Relaxed structures from a DFT study of CO adsorbed on bare cubic TaN(100), distorted

They can include metastable forms and reference structures, such as a clean host or a free molecule. Learned potentials proposed many of the starting structures, and made any amorphous part.

A slab (48 N and 48 Ta atoms), relaxed in rev-vdW-DF2 with the first 32 atoms held:
96
Lattice="12.4534 0 0 0 12.4534 0 0 0 22.0792" pbc="T T F"
N 0 0 5.018
N 3.113 0 5.018
N 6.226 0 5.018
N 9.339 0 5.018
Ta 1.557 1.557 5.018
Ta 4.67 1.557 5.018
Ta 7.783 1.557 5.018
Ta 10.897 1.557 5.018
N 0 3.113 5.018
N 3.113 3.113 5.018
N 6.226 3.113 5.018
N 9.339 3.113 5.018
Ta 1.557 4.67 5.018
Ta 4.67 4.67 5.018
Ta 7.783 4.67 5.018
Ta 10.897 4.67 5.018
N 0 6.226 5.018
N 3.113 6.226 5.018
N 6.226 6.226 5.018
N 9.339 6.226 5.018
Ta 1.557 7.783 5.018
Ta 4.67 7.783 5.018
Ta 7.783 7.783 5.018
Ta 10.897 7.783 5.018
N 0 9.339 5.018
N 3.113 9.339 5.018
N 6.226 9.339 5.018
N 9.339 9.339 5.018
Ta 1.557 10.897 5.018
Ta 4.67 10.897 5.018
Ta 7.783 10.897 5.018
Ta 10.897 10.897 5.018
N 4.662 1.484 7.133
N 7.621 1.743 7.141
N 1.652 4.583 7.141
N 7.883 4.614 7.129
N 11.051 7.643 7.131
N 4.744 7.701 7.147
N 1.569 7.76 7.065
N 7.576 7.875 7.14
N 1.641 10.7 7.14
N 10.771 11.015 7.148
Ta 2.932 0.039 7.197
Ta 9.231 0.126 7.176
N 11.013 1.433 7.158
N 1.546 1.76 7.154
Ta 9.396 2.998 7.179
Ta 3.294 3.241 7.206
Ta 12.39 3.19 7.231
Ta 6.081 3.269 7.189
N 10.696 4.781 7.165
Ta 0.043 6.071 7.176
Ta 3.243 6.083 7.211
Ta 6.135 6.093 7.199
Ta 9.268 6.369 7.207
Ta 9.38 9.227 7.202
Ta 3.273 9.322 7.161
Ta 6.096 9.438 7.217
Ta 12.37 9.376 7.196
N 7.884 10.775 7.171
N 4.547 11.099 7.152
Ta 0.106 12.405 7.229
Ta 6.281 12.436 7.215
Ta 4.743 1.466 9.246
Ta 10.956 4.586 9.245
Ta 7.749 4.773 9.228
Ta 7.821 7.745 9.235
Ta 4.72 7.794 9.245
Ta 10.882 7.812 9.235
Ta 1.466 10.925 9.246
Ta 10.946 10.863 9.229
Ta 1.465 1.545 9.265
Ta 7.682 1.45 9.254
Ta 10.959 1.6 9.262
Ta 1.449 4.625 9.255
Ta 4.68 4.67 9.284
Ta 4.765 10.967 9.259
Ta 7.675 10.982 9.279
N 3.115 3.074 9.429
N 9.303 3.1 9.434
N 3.095 6.222 9.399
N 12.442 6.226 9.43
N 3.137 9.352 9.364
N 6.254 3.113 9.479
N 9.385 6.196 9.532
N 0.019 9.303 9.47
N 9.307 9.39 9.495
N 3.074 12.449 9.484
N 9.349 12.451 9.46
N 6.219 6.258 9.586
N 6.243 9.34 9.556
N 12.396 12.443 9.639
N 0.004 3.097 9.758
N 6.208 0.005 9.88
Ta 1.582 7.772 9.991
N 1.628 7.756 11.72

A slab (48 N and 48 Ta atoms), relaxed in vdW-DF2 with the first 32 atoms held:
96
Lattice="12.7711 0 0 0 12.7711 0 0 0 22.6424" pbc="T T F"
N 0 0 5.146
N 3.193 0 5.146
N 6.385 0 5.146
N 9.578 0 5.146
Ta 1.596 1.596 5.146
Ta 4.789 1.596 5.146
Ta 7.981 1.596 5.146
Ta 11.175 1.596 5.146
N 0 3.193 5.146
N 3.193 3.193 5.146
N 6.385 3.193 5.146
N 9.578 3.193 5.146
Ta 1.596 4.789 5.146
Ta 4.789 4.789 5.146
Ta 7.981 4.789 5.146
Ta 11.175 4.789 5.146
N 0 6.385 5.146
N 3.193 6.385 5.146
N 6.385 6.385 5.146
N 9.578 6.385 5.146
Ta 1.596 7.981 5.146
Ta 4.789 7.981 5.146
Ta 7.981 7.981 5.146
Ta 11.175 7.981 5.146
N 0 9.578 5.146
N 3.193 9.578 5.146
N 6.385 9.578 5.146
N 9.578 9.578 5.146
Ta 1.596 11.175 5.146
Ta 4.789 11.175 5.146
Ta 7.981 11.175 5.146
Ta 11.175 11.175 5.146
N 1.597 7.954 7.182
Ta 9.354 0.042 7.305
N 4.726 1.53 7.307
N 1.644 1.8 7.313
Ta 9.753 3.202 7.341
N 1.691 4.715 7.332
N 8.086 4.793 7.326
N 4.808 7.862 7.305
N 11.378 7.867 7.336
N 7.7 8.052 7.321
N 1.651 10.959 7.343
N 11.048 11.254 7.33
N 4.651 11.418 7.345
Ta 6.441 0.022 7.433
N 11.146 1.411 7.356
N 7.987 1.842 7.377
Ta 12.731 3.225 7.407
Ta 6.261 3.338 7.372
Ta 3.417 3.375 7.386
N 10.97 5.011 7.415
Ta 0.027 6.196 7.362
Ta 3.34 6.212 7.407
Ta 6.216 6.199 7.375
Ta 9.522 6.614 7.397
Ta 9.573 9.421 7.373
Ta 3.382 9.579 7.37
Ta 6.192 9.651 7.398
N 8.021 10.978 7.39
Ta 0.121 12.735 7.394
Ta 2.935 12.768 7.368
Ta 12.689 9.63 7.494
Ta 4.923 1.504 9.504
Ta 7.82 1.473 9.532
Ta 1.453 1.675 9.511
Ta 11.326 1.723 9.524
Ta 1.42 4.63 9.534
Ta 11.291 4.636 9.547
Ta 4.796 4.808 9.498
Ta 7.941 4.928 9.462
Ta 8.101 7.925 9.474
Ta 11.243 8.031 9.524
Ta 4.892 8.146 9.497
Ta 11.256 10.998 9.492
Ta 1.442 11.074 9.527
Ta 4.899 11.339 9.517
N 3.16 0.051 9.601
N 3.183 3.16 9.618
N 9.586 3.169 9.607
N 3.185 6.356 9.576
N 3.207 9.585 9.625
Ta 7.785 11.33 9.562
N 9.5 12.764 9.574
N 6.445 3.229 9.729
N 9.652 6.33 9.741
N 0.022 6.366 9.659
N 6.376 6.468 9.739
N 9.545 9.605 9.708
N 0.091 9.446 9.834
N 6.403 9.619 9.811
N 12.695 12.728 9.78
N 6.353 0.041 10.3
N 0 3.17 10.29
Ta 1.688 7.867 10.33
N 1.792 7.763 12.068
